Relaxed point defects in Y2Sm3Pd2Sb (Fmm2)

Each is one defect in a periodic cell, named by the atoms that it adds and removes. Nearby atoms may have rearranged, and its site needn't be the most stable one. Unless it was free, the lattice is the bulk crystal's, which may come from another functional.

One interstitial H atom (HPd4Sb2Sm6Y4), relaxed in r2SCAN with the lattice free:
17
Lattice="5.5952 5.574 0 5.5951 -5.574 0 0 -5.5739 -6.819" pbc="T T T"
Sb 2.793 -2.785 -6.806
Sb 8.388 -2.785 -6.806
H 5.59 0.002 -6.745
Sm 5.59 -7.309 -5.31
Y 1.742 -5.572 -5.342
Y 9.439 -5.572 -5.342
Sm 5.59 -3.836 -5.31
Pd 4.06 -5.572 -3.408
Pd 7.121 -5.572 -3.408
Y 2.793 -2.785 -3.418
Y 8.388 -2.785 -3.418
Pd 5.59 -1.512 -3.445
Pd 5.59 1.515 -3.445
Sm 3.851 0.002 -1.497
Sm 7.33 0.002 -1.497
Sm 5.59 -3.826 -1.439
Sm 5.59 3.829 -1.439
